Relaxed structures from a DFT study of CH3C(CH3)CHC(CH3)CH3 adsorbed on Ru(0001)

They can include metastable forms and reference structures, such as a clean host or a free molecule. Learned potentials proposed many of the starting structures, and made any amorphous part.

A slab (C7H13Ru64), relaxed in rev-vdW-DF2 with the first 32 atoms held:
84
Lattice="10.8425 0 0 -5.4212 9.3898 0 0 0 22.5" pbc="T T F"
Ru 0 1.565 6
Ru 2.711 1.565 6
Ru 5.421 1.565 6
Ru 8.132 1.565 6
Ru -1.355 3.912 6
Ru 1.355 3.912 6
Ru 4.066 3.912 6
Ru 6.777 3.912 6
Ru -2.711 6.26 6
Ru 0 6.26 6
Ru 2.711 6.26 6
Ru 5.421 6.26 6
Ru -4.066 8.607 6
Ru -1.355 8.607 6
Ru 1.355 8.607 6
Ru 4.066 8.607 6
Ru 1.355 0.783 8.138
Ru 4.066 0.783 8.138
Ru 6.777 0.783 8.138
Ru 9.487 0.783 8.138
Ru 0 3.13 8.138
Ru 2.711 3.13 8.138
Ru 5.421 3.13 8.138
Ru 8.132 3.13 8.138
Ru -1.355 5.477 8.138
Ru 1.355 5.477 8.138
Ru 4.066 5.477 8.138
Ru 6.777 5.477 8.138
Ru -2.711 7.825 8.138
Ru 0 7.825 8.138
Ru 2.711 7.825 8.138
Ru 5.421 7.825 8.138
Ru 0.007 6.257 10.248
Ru 0.007 1.549 10.274
Ru 2.72 1.561 10.277
Ru 5.428 1.56 10.264
Ru 8.137 1.561 10.276
Ru -1.344 3.914 10.263
Ru 1.355 3.914 10.26
Ru 4.075 3.908 10.266
Ru 6.78 3.909 10.266
Ru -2.698 6.247 10.268
Ru 2.71 6.249 10.269
Ru 5.429 6.253 10.283
Ru -4.055 8.608 10.276
Ru -1.349 8.605 10.267
Ru 1.364 8.604 10.266
Ru 4.07 8.608 10.274
Ru 1.36 0.768 12.332
Ru 4.077 0.774 12.333
Ru 6.769 0.771 12.332
Ru 9.49 0.766 12.331
Ru 0.006 3.088 12.329
Ru 2.733 3.111 12.333
Ru 5.421 3.121 12.325
Ru 8.115 3.108 12.336
Ru 4.095 5.482 12.323
Ru 6.754 5.483 12.324
Ru -2.718 7.834 12.326
Ru 2.729 7.836 12.326
Ru 5.427 7.825 12.331
Ru 0.004 7.866 12.315
Ru -1.374 5.472 12.404
Ru 1.378 5.478 12.395
H 0.001 3.594 14.319
C -0.019 4.73 14.287
H 8.6 3.181 14.471
H 2.251 3.258 14.525
C -1.37 5.223 14.563
C 1.319 5.269 14.556
H 0.93 7.416 14.896
C -2.332 4.144 15.041
H 7.465 4.485 14.995
H 3.34 4.599 15.029
H -1.068 7.374 14.954
C 2.303 4.231 15.075
C -1.613 6.505 15.343
C 1.507 6.577 15.308
H -2.685 6.755 15.303
H 2.569 6.868 15.268
H -2.116 3.857 16.091
H 2.083 3.972 16.132
H -1.339 6.373 16.408
H 1.232 6.461 16.375

A slab (C7H13Ru64), relaxed in rev-vdW-DF2 with the first 32 atoms held:
84
Lattice="10.8425 0 0 -5.4212 9.3898 0 0 0 22.5" pbc="T T F"
Ru 0 1.565 6
Ru 2.711 1.565 6
Ru 5.421 1.565 6
Ru 8.132 1.565 6
Ru -1.355 3.912 6
Ru 1.355 3.912 6
Ru 4.066 3.912 6
Ru 6.777 3.912 6
Ru -2.711 6.26 6
Ru 0 6.26 6
Ru 2.711 6.26 6
Ru 5.421 6.26 6
Ru -4.066 8.607 6
Ru -1.355 8.607 6
Ru 1.355 8.607 6
Ru 4.066 8.607 6
Ru 1.355 0.783 8.138
Ru 4.066 0.783 8.138
Ru 6.777 0.783 8.138
Ru 9.487 0.783 8.138
Ru 0 3.13 8.138
Ru 2.711 3.13 8.138
Ru 5.421 3.13 8.138
Ru 8.132 3.13 8.138
Ru -1.355 5.477 8.138
Ru 1.355 5.477 8.138
Ru 4.066 5.477 8.138
Ru 6.777 5.477 8.138
Ru -2.711 7.825 8.138
Ru 0 7.825 8.138
Ru 2.711 7.825 8.138
Ru 5.421 7.825 8.138
Ru 0.006 1.564 10.258
Ru 2.722 1.565 10.253
Ru 5.432 1.558 10.266
Ru 8.137 1.574 10.284
Ru -1.365 3.906 10.279
Ru 1.371 3.909 10.251
Ru 4.079 3.912 10.279
Ru 6.79 3.916 10.281
Ru -2.712 6.244 10.277
Ru 0.006 6.252 10.274
Ru 2.715 6.252 10.269
Ru 5.436 6.256 10.253
Ru -4.06 8.602 10.251
Ru -1.349 8.606 10.271
Ru 1.361 8.602 10.268
Ru 4.076 8.598 10.257
Ru 6.766 0.732 12.323
Ru 9.51 0.71 12.327
Ru 1.372 0.793 12.317
Ru 4.061 0.775 12.314
Ru 0.076 3.15 12.329
Ru 2.69 3.112 12.317
Ru 5.393 3.099 12.346
Ru -1.327 5.507 12.328
Ru 1.351 5.465 12.322
Ru 4.042 5.492 12.322
Ru 0.003 7.82 12.327
Ru 2.708 7.833 12.314
Ru 5.413 7.845 12.3
Ru -2.683 7.855 12.314
Ru 8.108 3.085 12.541
Ru 6.788 5.569 12.496
H -1.238 2.284 13.264
H 4.941 3.183 14.303
C 7.136 3.647 14.641
C 7.304 5.097 14.576
H 4.341 5.182 14.614
C 6.347 6.154 14.671
C 8.311 2.887 14.795
H -2.5 5.404 14.775
H -2.901 7.659 14.815
C 5.828 2.984 14.982
H -4.553 8.325 14.963
H 8.233 1.844 15.109
H 5.944 1.896 15.067
H -1.602 3.389 15.073
H 4.358 6.905 15.058
C 4.918 5.963 15.151
C -3.919 7.457 15.203
H 5.45 3.375 15.944
H 4.905 5.676 16.223
H -3.839 7.396 16.307
